Relaxed structures from a DFT study of these cases:
- W on Ga's site with added H near the interface of amorphous Al2O3 on amorphous InGaZnO4
- W on Ga's site near the interface of amorphous Al2O3 on amorphous InGaZnO4

They can include metastable forms and reference structures, such as a clean host or a free molecule. Learned potentials proposed many of the starting structures, and made any amorphous part.

A periodic cell (Al52Ga19In20O158WZn20, charge +1, net moment 2 μB), relaxed in r2SCAN:
270
Lattice="11 0 0 0 11 0 0 0 25.6374" pbc="T T T"
Ga 8.305 3.755 0.311
O 7.612 9.469 0.268
O 0.289 9.908 0.258
Zn 6.976 0.273 0.492
In 2.596 3.947 0.51
Zn 3.583 0.565 0.584
O 5.699 7.246 0.771
Ga 5.713 5.313 1.069
O 8.974 5.335 1.088
In 10.959 6.117 1.138
In 9.443 9.059 1.13
O 5.905 3.241 1.168
In 3.538 7.493 1.163
O 1.38 7.717 1.18
O 3.862 5.383 1.375
O 3.414 9.795 1.457
O 3.115 2.18 1.606
O 9.08 2.646 1.596
Zn 10.994 2.853 1.658
O 0.463 0.932 1.767
Zn 1.542 9.674 1.811
O 5.891 0.33 2.123
O 0.931 4.453 2.196
Ga 5.929 2.102 2.549
O 9.775 7.487 2.604
O 8.955 10.434 2.694
O 6.403 5.561 2.869
Zn 8.511 5.789 2.952
In 4.634 9.978 3.147
Ga 10.518 0.252 3.181
O 4.185 7.847 3.283
Ga 2.957 1.945 3.401
Zn 8.911 2.812 3.515
O 0.612 9.686 3.575
O 7.21 1.989 3.865
O 4.684 2.615 3.86
O 1.252 6.684 3.861
Zn 5.001 4.648 3.96
Ga 1.415 4.797 3.96
Ga 10.944 7.934 3.977
O 3.203 0.235 4.067
In 6.118 7.349 4.14
O 1.725 2.867 4.342
O 9.285 4.524 4.258
O 6.199 9.442 4.418
In 7.699 10.941 4.418
O 10.081 1.437 4.489
O 3.234 5.087 4.615
Zn 3.017 7.073 4.686
Zn 1.977 10.118 4.948
O 7.965 6.925 4.994
Ga 5.768 2.335 5.5
O 6.138 4.167 5.524
Zn 0.123 2.689 5.63
O 0.78 4.665 5.813
In 8.14 4.95 5.908
O 5.088 6.729 5.942
O 10.805 8.026 5.859
O 8.959 10.084 5.871
O 2.635 8.573 5.96
O 6.789 0.952 6.116
In 2.773 3.888 6.345
O 4.171 2.22 6.566
In 8.626 8.18 6.648
Zn 0.026 6.104 6.702
O 1.023 10.584 6.661
In 4.61 8.417 6.942
Zn 2.789 0.821 7.092
In 9.989 0.352 7.168
O 1.494 2.376 7.173
O 9.749 2.468 7.163
Zn 5.589 5.295 7.332
O 4.35 10.439 7.342
O 9.251 6.242 7.371
W 0.994 8.735 7.377
O 6.797 8.723 7.705
O 7.375 4.359 7.784
O 1.529 7.05 7.787
In 6.452 10.877 7.845
O 3.961 4.423 7.998
O 10.294 8.79 8.378
Ga 4.374 2.648 8.529
O 8.406 0.267 8.58
In 8.064 2.534 8.552
O 6.043 1.867 8.704
In 0.241 3.007 8.792
Zn 8.381 5.507 9.041
O 4.214 8.268 9.038
O 1.931 9.566 9.029
O 3.295 1.053 9.101
O 5.928 6.069 9.232
Ga 3.9 10.149 9.227
O 10.887 0.929 9.287
O 9.445 3.864 9.636
Zn 2.265 7.592 9.678
In 6.318 8.123 9.74
Zn 1.583 0.336 9.929
O 1.655 3.872 10
O 5.67 10.363 9.955
Ga 10.021 7.936 10.078
O 8.313 7.125 10.188
Ga 4.696 5.223 10.313
O 4.493 3.347 10.366
O 0.495 6.964 10.484
In 9.335 0.229 10.564
Zn 5.986 1.41 10.626
O 7.913 1.785 10.696
O 3.203 6.327 10.765
Ga 2.821 2.937 11.164
O 9.791 9.351 11.284
O 2.03 1.321 11.518
In 1.208 5.308 11.617
In 9.147 3.104 11.699
O 3.349 9.301 11.708
O 5.424 5.866 11.992
Zn 7.495 6.38 12
Ga 4.224 7.432 11.976
O 5.882 8.422 12.011
O 5.118 1.206 12.293
O 10.98 3.645 12.291
Zn 5.016 10.287 12.265
O 10.061 1.01 12.486
O 2.808 4.133 12.542
O 8.108 4.675 12.475
Ga 0.876 1.23 12.927
Ga 9.815 8.916 13.1
O 8.291 7.792 13.23
Ga 2.288 9.102 13.258
Zn 4.333 4.814 13.424
O 0.548 8.268 13.416
O 3.236 7.354 13.486
O 0.575 5.605 13.642
Ga 5.934 1.996 13.703
O 7.798 2.191 13.75
Ga 6.686 8.469 13.824
O 1.518 10.745 13.816
O 5.869 3.806 14.011
Al 0.055 3.987 14.099
Al 7.717 4.082 14.091
O 6.255 10.225 14.057
O 0.808 2.372 14.329
Al 0.635 6.982 14.649
O 9.513 9.985 14.562
In 9.302 1.1 14.783
O 9.405 3.808 14.853
O 7.435 5.604 15.055
O 3.103 9.248 15.055
O 5.71 7.626 15.235
O 4.114 5.699 15.309
Al 3.629 7.523 15.31
O 5.327 1.459 15.398
O 10.19 7.266 15.604
Al 1.926 10.455 15.567
O 1.968 6.782 15.736
Al 6.183 10.937 15.679
O 3.053 3.389 15.771
Al 5.801 5.729 15.843
O 0.668 4.249 15.991
Al 8.628 6.516 16.05
Al 1.381 2.501 16.057
Al 2.447 5.046 16.052
Al 9.82 9.014 16.06
O 7.831 0.318 16.221
O 2.234 0.99 16.278
O 8.163 8.282 16.321
O 0.472 9.69 16.334
Al 4.583 2.78 16.398
O 10.497 1.879 16.497
Al 9.774 3.576 16.676
O 5.718 4.133 16.779
O 5.519 9.761 16.797
Al 6.507 8.242 16.945
O 8.044 2.831 17.241
O 8.916 5.165 17.191
O 3.945 7.674 17.277
O 6.644 6.417 17.376
Al 7.256 4.352 17.629
O 2.733 10.184 17.709
Al 7.885 1.169 17.774
O 2.507 5.209 17.826
O 4.274 1.963 17.916
Al 4.18 9.317 17.851
O 1.525 2.593 18.026
Al 0.989 9.607 18.047
Al 2.626 1.063 18.124
Al 2.714 6.879 18.313
O 10.313 3.535 18.487
O 1.363 7.968 18.531
O 10.172 9.117 18.508
O 6.466 0.555 18.634
Al 10.87 1.802 18.626
Al 1.154 4.311 18.646
O 6.746 8.527 18.717
O 0.855 0.22 18.812
O 9.304 0.835 18.762
O 0.124 5.766 18.877
Al 9.457 5.075 19.203
Al 7.203 6.814 19.159
O 7.463 4.776 19.335
O 8.945 6.863 19.317
Al 10.698 7.463 19.254
Al 5.105 1.548 19.458
O 4.547 9.362 19.637
Al 9.472 10.31 19.638
Al 6.373 9.998 19.79
O 3.319 0.922 19.876
O 3.439 6.76 19.93
O 1.882 4.249 20.337
O 0.443 1.934 20.427
O 5.982 2.837 20.437
O 5.941 6.421 20.355
O 7.988 10.185 20.503
Al 0.968 0.212 20.697
Al 4.827 7.786 20.749
Al 6.149 4.654 20.789
O 2.073 9.77 20.847
O 5.559 0.389 20.869
O 9.775 4.741 20.933
Al 3.748 10.511 20.92
O 0.111 7.506 20.985
Al 2.938 5.497 21.051
O 10.444 10.369 21.066
Al 1.292 3.009 21.471
O 6.182 8.807 21.474
O 4.374 4.619 21.641
Al 6.598 1.696 21.806
Al 0.044 5.817 21.805
Al 1.667 8.186 21.774
O 3.605 8.207 22.038
Al 7.593 9.628 22.13
O 8.276 2.368 22.233
O 1.806 6.284 22.154
O 7.197 4.889 22.297
Al 8.884 4.225 22.384
O 0.991 0.494 22.509
O 2.694 2.48 22.502
O 0.418 3.973 22.636
O 3.854 10.932 22.73
Al 4.139 3.411 22.916
Al 10.611 10.249 22.858
O 6.98 0.116 22.991
O 9.058 9.089 22.993
O 5.627 2.473 23.101
O 9.777 5.97 23.086
Al 2.464 0.866 23.281
O 0.77 8.872 23.282
Al 6.596 5.778 23.712
O 5.034 6.439 23.699
Al 4.133 7.896 23.674
Al 5.34 10.81 23.691
Al 8.739 1.754 23.845
Al 9.274 7.484 23.784
O 10.006 0.537 24.182
O 9.325 3.56 24.206
O 7.579 7.182 24.235
Al 0.117 3.917 24.335
O 5.356 9.128 24.276
O 4.071 3.509 24.691
O 2.814 8.006 24.804
O 2.137 0.532 24.937
Al 5.728 2.676 24.988
Al 1.046 8.395 25.022
O 5.198 0.847 25.132
O 7.517 1.971 25.137
O 6.71 4.63 25.097
O 1.023 5.13 25.217
O 10.276 7.662 25.249
Al 6.551 8.232 25.246
O 0.573 2.563 25.368
Al 0.445 0.732 25.505

A periodic cell (Al52Ga19In20O158WZn20, charge +3), relaxed in r2SCAN:
270
Lattice="11 0 0 0 11 0 0 0 25.6374" pbc="T T T"
Ga 8.312 3.74 0.333
O 7.572 9.44 0.312
O 0.261 9.906 0.281
In 2.58 3.929 0.499
Zn 6.975 0.246 0.556
Zn 3.523 0.567 0.566
O 5.687 7.255 0.858
Ga 5.688 5.3 1.058
O 8.965 5.317 1.145
In 10.938 6.117 1.127
In 9.423 9.041 1.116
O 5.85 3.188 1.189
In 3.505 7.463 1.16
O 1.361 7.713 1.198
O 3.843 5.358 1.385
O 3.372 9.825 1.486
O 3.116 2.164 1.636
O 9.086 2.631 1.633
Zn 0.001 2.866 1.669
O 0.441 0.939 1.798
Zn 1.498 9.659 1.823
O 0.914 4.479 2.216
O 6.009 0.244 2.367
Ga 5.899 2.091 2.581
O 9.77 7.503 2.631
O 8.887 10.48 2.63
O 6.378 5.492 2.863
Zn 8.533 5.794 2.999
Ga 10.453 0.248 3.171
In 4.509 9.956 3.197
O 4.105 7.832 3.292
Ga 2.929 1.943 3.419
Zn 8.917 2.824 3.529
O 0.557 9.702 3.577
O 7.201 2.072 3.89
O 4.669 2.588 3.922
Zn 4.971 4.611 3.938
O 1.259 6.727 3.921
Ga 1.425 4.848 3.955
Ga 10.925 7.952 4.017
In 6.037 7.263 4.055
O 3.155 0.261 4.167
In 7.479 10.895 4.234
O 1.725 2.911 4.343
O 9.336 4.503 4.308
O 10.109 1.391 4.574
O 3.24 5.113 4.608
O 5.973 9.361 4.615
Zn 2.991 7.108 4.788
O 7.907 6.866 4.891
Zn 1.842 10.194 4.991
Ga 5.848 2.394 5.513
O 6.149 4.234 5.546
Zn 0.152 2.79 5.612
O 8.829 10.007 5.594
O 0.812 4.704 5.845
In 8.173 4.928 5.936
O 5.026 6.77 5.917
O 10.781 8.018 5.896
O 2.555 8.679 6.039
O 6.814 0.941 6.058
In 2.783 3.918 6.324
In 8.615 8.146 6.474
In 4.819 8.644 6.646
O 0.762 10.508 6.611
In 9.824 0.457 6.688
O 4.295 2.401 6.682
Zn 0.062 6.173 6.707
Zn 2.955 0.921 7.104
O 1.579 2.321 7.125
O 9.806 2.541 7.122
Zn 5.626 5.343 7.338
O 9.243 6.272 7.327
O 4.408 10.556 7.268
W 1.057 8.831 7.547
O 6.894 8.746 7.611
O 7.416 4.378 7.822
O 1.573 7.069 7.782
In 6.572 10.911 7.825
O 3.846 4.68 7.973
O 8.577 0.296 8.402
O 10.465 8.737 8.453
In 8.144 2.541 8.573
Ga 4.469 2.739 8.583
O 6.122 1.883 8.717
In 0.309 2.943 8.786
Zn 3.182 6.535 8.767
O 4.318 8.252 8.75
O 2.035 9.646 8.841
O 3.436 1.033 9.132
Zn 8.578 5.477 9.062
Ga 4.006 10.105 9.148
O 5.881 6.053 9.25
O 0.075 0.93 9.366
O 9.516 3.793 9.647
In 6.356 8.098 9.662
O 5.791 10.295 9.798
Zn 1.767 0.47 10.02
O 1.75 3.818 9.958
O 8.254 7.118 10.151
Ga 10.014 7.81 10.163
O 0.135 6.473 10.296
O 4.562 3.387 10.356
In 9.494 0.178 10.456
Zn 6.105 1.257 10.611
O 8.013 1.663 10.633
Ga 4.886 5.206 10.551
O 3.322 6.333 10.662
Ga 2.895 2.979 11.204
O 9.841 9.301 11.237
O 2.204 1.354 11.643
In 1.17 5.271 11.578
O 3.334 9.399 11.659
In 9.182 2.984 11.752
Ga 4.178 7.533 11.882
O 5.844 8.495 11.937
Zn 7.583 6.374 12.035
O 5.507 5.95 12.12
O 5.183 1.214 12.242
O 0.045 3.54 12.293
O 10.117 0.943 12.409
O 8.157 4.631 12.424
Zn 4.925 10.325 12.413
O 2.869 4.245 12.499
Ga 0.893 1.255 12.924
Ga 9.816 8.966 13.094
O 8.277 7.853 13.179
Ga 2.263 9.12 13.232
O 0.535 8.257 13.347
O 3.238 7.394 13.418
Zn 4.351 4.872 13.495
O 0.514 5.589 13.591
Ga 5.978 1.995 13.68
O 7.851 2.173 13.689
Ga 6.644 8.472 13.769
O 1.501 10.744 13.809
O 5.904 3.801 13.957
Al 0.055 3.97 14.107
Al 7.737 4.096 14.065
O 6.21 10.229 14.05
O 0.767 2.336 14.365
Al 0.614 6.971 14.593
O 9.521 10.005 14.568
In 9.32 1.111 14.832
O 9.399 3.789 14.853
O 7.448 5.63 15.014
O 3.113 9.265 15.02
O 5.714 7.646 15.211
O 4.126 5.726 15.304
Al 3.625 7.542 15.282
O 5.331 1.476 15.365
O 10.186 7.272 15.567
Al 1.937 10.464 15.563
O 1.964 6.78 15.659
Al 6.166 10.947 15.679
O 3.057 3.41 15.751
Al 5.819 5.762 15.837
O 0.668 4.257 15.969
Al 2.436 5.062 16.046
Al 8.628 6.528 16.047
Al 1.388 2.509 16.074
Al 9.833 9.015 16.066
O 7.814 0.333 16.217
O 2.25 1.001 16.272
O 8.176 8.294 16.324
O 0.485 9.691 16.323
Al 4.586 2.792 16.385
O 10.497 1.884 16.532
Al 9.767 3.581 16.689
O 5.731 4.148 16.741
O 5.517 9.768 16.798
Al 6.523 8.264 16.945
O 8.043 2.83 17.249
O 8.909 5.168 17.18
O 3.926 7.679 17.264
O 6.65 6.437 17.36
Al 7.252 4.351 17.628
O 2.739 10.19 17.697
Al 7.878 1.168 17.784
O 2.489 5.225 17.815
O 4.287 1.978 17.907
Al 4.179 9.314 17.856
O 1.531 2.602 18.025
Al 0.995 9.61 18.039
Al 2.635 1.069 18.122
Al 2.716 6.885 18.327
O 10.314 3.544 18.493
O 1.365 7.975 18.539
O 10.169 9.118 18.491
O 6.46 0.557 18.646
Al 10.866 1.8 18.622
Al 1.155 4.316 18.66
O 6.74 8.533 18.722
O 0.862 0.219 18.811
O 9.299 0.828 18.765
O 0.123 5.77 18.896
Al 9.453 5.081 19.209
Al 7.199 6.818 19.16
O 7.449 4.782 19.332
O 8.941 6.867 19.314
Al 10.696 7.469 19.256
Al 5.104 1.559 19.461
O 4.542 9.362 19.648
Al 9.462 10.299 19.634
Al 6.368 10.002 19.796
O 3.333 0.93 19.87
O 3.438 6.752 19.941
O 1.885 4.245 20.35
O 0.439 1.929 20.424
O 5.943 6.426 20.37
O 5.969 2.843 20.465
O 7.982 10.181 20.515
Al 0.957 0.205 20.695
Al 6.147 4.661 20.803
Al 4.821 7.789 20.756
O 5.558 0.392 20.885
O 9.754 4.749 20.94
O 2.085 9.78 20.874
Al 3.758 10.53 20.927
O 0.102 7.515 20.993
Al 2.932 5.496 21.072
O 10.44 10.349 21.061
Al 1.277 3.003 21.475
O 6.166 8.81 21.5
O 4.373 4.632 21.689
Al 6.588 1.692 21.819
Al 0.025 5.825 21.802
Al 1.662 8.183 21.78
O 3.598 8.17 22.059
Al 7.584 9.627 22.141
O 1.784 6.274 22.167
O 8.262 2.368 22.261
O 7.185 4.88 22.327
Al 8.882 4.216 22.396
O 0.963 0.494 22.514
O 2.679 2.473 22.514
O 0.378 3.945 22.641
O 3.855 10.934 22.758
Al 4.131 3.388 22.929
Al 10.598 10.24 22.853
O 6.985 0.114 23.025
O 9.046 9.083 23.009
O 5.609 2.427 23.141
O 9.77 5.957 23.104
Al 2.442 0.853 23.276
O 0.761 8.871 23.295
Al 6.591 5.761 23.745
Al 4.122 7.893 23.695
Al 5.341 10.805 23.722
O 5.035 6.445 23.826
Al 9.258 7.474 23.788
Al 8.706 1.729 23.865
O 9.991 0.532 24.207
O 9.308 3.548 24.25
Al 0.102 3.908 24.34
O 7.576 7.161 24.279
O 5.339 9.122 24.307
O 4.06 3.472 24.711
O 2.801 8.016 24.829
O 2.1 0.519 24.935
Al 5.713 2.637 25.02
Al 1.031 8.399 25.024
O 6.702 4.613 25.148
O 5.211 0.799 25.223
O 7.508 1.951 25.189
O 1.011 5.122 25.225
O 10.264 7.654 25.259
Al 6.517 8.202 25.268
O 0.578 2.567 25.395
Al 0.411 0.732 25.507

A periodic cell (Al52Ga19In20O158WZn20, charge +3), relaxed in r2SCAN:
270
Lattice="11 0 0 0 11 0 0 0 25.6374" pbc="T T T"
Ga 8.289 3.734 0.344
O 7.555 9.449 0.282
O 0.254 9.904 0.279
Zn 6.964 0.26 0.534
Zn 3.523 0.557 0.549
In 2.565 3.927 0.502
O 5.643 7.261 0.824
Ga 5.668 5.314 1.042
In 9.401 9.035 1.091
O 5.864 3.226 1.171
O 8.924 5.315 1.15
In 10.904 6.104 1.158
In 3.463 7.454 1.169
O 1.32 7.704 1.216
O 3.823 5.348 1.405
O 3.33 9.807 1.437
O 3.15 2.172 1.626
O 9.079 2.632 1.647
Zn 10.992 2.868 1.689
O 0.457 0.939 1.801
Zn 1.468 9.649 1.859
O 5.921 0.28 2.268
O 0.894 4.483 2.251
Ga 5.792 2.099 2.536
O 8.875 10.524 2.541
O 9.69 7.495 2.62
O 6.309 5.541 2.856
Zn 8.432 5.787 3.001
Ga 10.437 0.245 3.148
In 4.434 9.971 3.163
O 3.984 7.834 3.296
Ga 2.876 1.938 3.404
Zn 8.879 2.824 3.542
O 0.489 9.678 3.601
O 7.13 2.035 3.841
O 4.619 2.576 3.922
Zn 4.877 4.617 3.889
Ga 1.369 4.791 4.03
O 1.15 6.676 4
Ga 10.828 7.932 4.017
O 3.009 0.225 4.061
In 5.936 7.327 4.053
In 7.445 10.877 4.105
O 1.636 2.859 4.316
O 9.231 4.516 4.322
O 6.01 9.396 4.364
O 10.054 1.381 4.555
O 3.182 5.083 4.686
Zn 2.886 7.116 4.796
O 7.737 6.837 4.96
Zn 1.726 10.319 5.074
Ga 5.925 2.397 5.456
O 6.088 4.276 5.467
O 8.67 9.913 5.515
Zn 0.253 2.634 5.7
O 0.789 4.601 5.94
In 8.001 4.883 5.93
O 4.808 7.011 5.902
O 10.539 7.886 5.869
O 2.316 8.732 6.087
O 7.107 1.126 6.17
In 2.821 3.964 6.489
In 8.447 8.098 6.522
In 9.489 0.485 6.553
O 0.433 10.446 6.575
O 4.467 2.5 6.712
Zn 10.855 6.042 6.671
O 4.58 10.702 6.808
In 4.367 8.722 6.916
O 9.812 2.525 7.138
O 1.715 2.279 7.238
Zn 5.434 5.865 7.305
Zn 3.282 1.022 7.372
O 9.008 6.071 7.358
W 0.719 8.801 7.471
O 1.326 7.037 7.693
O 6.744 8.688 7.665
In 6.466 10.862 7.771
O 7.008 4.095 7.948
O 4.026 4.77 7.995
Ga 5.206 3.276 8.313
O 10.06 8.564 8.349
O 8.514 0.197 8.44
In 8.165 2.392 8.61
O 6.108 1.717 8.784
In 0.268 3.001 8.765
O 1.493 9.448 8.937
O 4.013 8.361 8.957
Zn 8.206 5.386 9.079
O 6 6.196 9.21
O 3.391 0.527 9.265
Zn 2.279 7.217 9.405
O 10.928 1.078 9.501
O 9.411 3.833 9.624
In 6.501 8.168 9.743
Zn 1.617 0.444 9.881
O 1.708 3.942 9.902
Ga 3.999 9.948 9.911
O 5.887 10.201 9.93
Ga 10.026 7.795 10.133
O 4.657 3.447 10.204
O 8.324 7.035 10.244
Ga 4.791 5.302 10.346
O 0.53 6.85 10.429
In 9.421 0.137 10.521
Zn 6.034 1.284 10.642
O 7.987 1.643 10.707
O 3.335 6.411 10.747
Ga 2.955 3 10.985
O 9.833 9.269 11.265
O 2.16 1.433 11.493
In 1.217 5.255 11.63
In 9.194 2.985 11.737
O 3.487 9.429 11.675
O 5.535 5.863 12.008
Ga 4.358 7.404 12.025
Zn 7.59 6.35 12.085
O 5.946 8.441 12.104
O 5.215 1.169 12.317
O 0.028 3.6 12.302
O 2.937 4.184 12.386
O 10.141 0.953 12.482
O 8.189 4.619 12.457
Zn 5.119 10.279 12.605
Ga 0.957 1.318 12.866
Ga 9.877 8.95 13.131
O 8.382 7.784 13.248
Ga 2.319 9.13 13.242
O 3.27 7.44 13.443
O 0.602 8.278 13.396
Zn 4.375 4.753 13.457
O 0.599 5.609 13.63
Ga 6.037 1.984 13.721
O 7.897 2.179 13.747
O 1.604 10.792 13.744
Ga 6.812 8.442 13.925
O 5.941 3.789 13.985
Al 0.081 3.995 14.13
Al 7.779 4.088 14.093
O 6.368 10.21 14.148
O 0.823 2.367 14.339
Al 0.659 6.995 14.646
O 9.555 9.97 14.614
In 9.393 1.074 14.807
O 9.437 3.846 14.877
O 7.463 5.635 15.022
O 3.179 9.301 15.016
O 4.152 5.722 15.254
Al 3.671 7.56 15.306
O 5.73 7.635 15.252
O 5.388 1.461 15.402
Al 1.983 10.502 15.519
O 10.239 7.282 15.636
O 3.101 3.414 15.738
O 2.018 6.807 15.696
Al 5.831 5.751 15.84
Al 6.25 10.957 15.76
O 0.723 4.274 15.969
Al 2.484 5.069 16.041
Al 8.671 6.52 16.037
Al 1.42 2.525 16.062
Al 9.866 9.025 16.172
O 7.9 0.334 16.26
O 2.285 1.018 16.263
O 8.167 8.276 16.285
O 0.555 9.71 16.286
Al 4.619 2.788 16.39
O 10.528 1.9 16.508
Al 9.771 3.579 16.698
O 5.747 4.149 16.747
O 5.558 9.76 16.823
Al 6.536 8.237 16.974
O 8.927 5.179 17.192
O 8.058 2.855 17.261
O 3.956 7.69 17.272
O 6.651 6.416 17.387
Al 7.262 4.38 17.641
O 2.787 10.215 17.704
Al 7.916 1.197 17.806
O 2.532 5.23 17.814
O 4.311 1.988 17.91
Al 4.213 9.324 17.869
O 1.559 2.609 18.018
Al 1.054 9.637 17.999
Al 2.667 1.084 18.12
Al 2.728 6.896 18.321
O 10.152 9.134 18.363
O 10.341 3.55 18.486
O 1.377 8.001 18.517
O 6.485 0.569 18.636
Al 10.9 1.812 18.626
Al 1.18 4.327 18.642
O 6.772 8.527 18.735
O 0.879 0.221 18.796
O 9.333 0.85 18.777
O 0.146 5.783 18.851
Al 9.48 5.093 19.197
Al 7.22 6.813 19.183
Al 10.72 7.476 19.22
O 7.473 4.801 19.347
O 8.968 6.885 19.306
Al 5.128 1.568 19.462
Al 9.48 10.296 19.599
O 4.566 9.368 19.652
Al 6.388 10.005 19.8
O 3.352 0.943 19.868
O 3.439 6.771 19.941
O 1.877 4.262 20.345
O 0.46 1.928 20.416
O 5.948 6.433 20.379
O 5.99 2.853 20.455
O 8.009 10.186 20.501
Al 0.975 0.202 20.682
Al 6.153 4.666 20.809
Al 4.831 7.797 20.768
O 5.579 0.401 20.875
O 9.781 4.76 20.925
O 2.106 9.785 20.858
Al 3.772 10.542 20.922
O 0.128 7.524 20.956
O 10.469 10.315 21.021
Al 2.934 5.507 21.066
Al 1.271 3.019 21.473
O 6.184 8.824 21.492
O 4.372 4.633 21.67
Al 6.601 1.708 21.822
Al 0.032 5.846 21.793
Al 1.674 8.194 21.773
O 3.601 8.181 22.06
Al 7.596 9.645 22.134
O 1.788 6.282 22.166
O 8.277 2.378 22.256
O 7.201 4.89 22.316
Al 8.903 4.234 22.39
O 0.963 0.489 22.495
O 2.672 2.485 22.505
O 0.367 3.946 22.648
O 3.856 10.953 22.739
Al 10.606 10.239 22.835
Al 4.124 3.402 22.922
O 6.982 0.124 23.015
O 9.055 9.094 22.996
O 5.613 2.459 23.124
O 9.765 5.978 23.078
Al 2.437 0.863 23.265
O 0.761 8.87 23.286
Al 6.589 5.769 23.73
Al 4.102 7.886 23.702
Al 5.335 10.81 23.711
O 5.029 6.445 23.785
Al 9.247 7.483 23.781
Al 8.721 1.751 23.866
O 9.998 0.542 24.193
O 9.307 3.563 24.254
O 7.563 7.177 24.264
O 5.312 9.129 24.296
Al 0.098 3.908 24.352
O 4.049 3.492 24.701
O 2.773 7.98 24.828
O 2.094 0.529 24.92
Al 5.71 2.664 25
Al 1.011 8.392 25.029
O 6.69 4.624 25.124
O 5.197 0.826 25.187
O 7.507 1.966 25.177
O 0.99 5.125 25.245
O 10.249 7.649 25.252
Al 6.494 8.212 25.255
O 0.574 2.568 25.408
Al 0.412 0.729 25.511
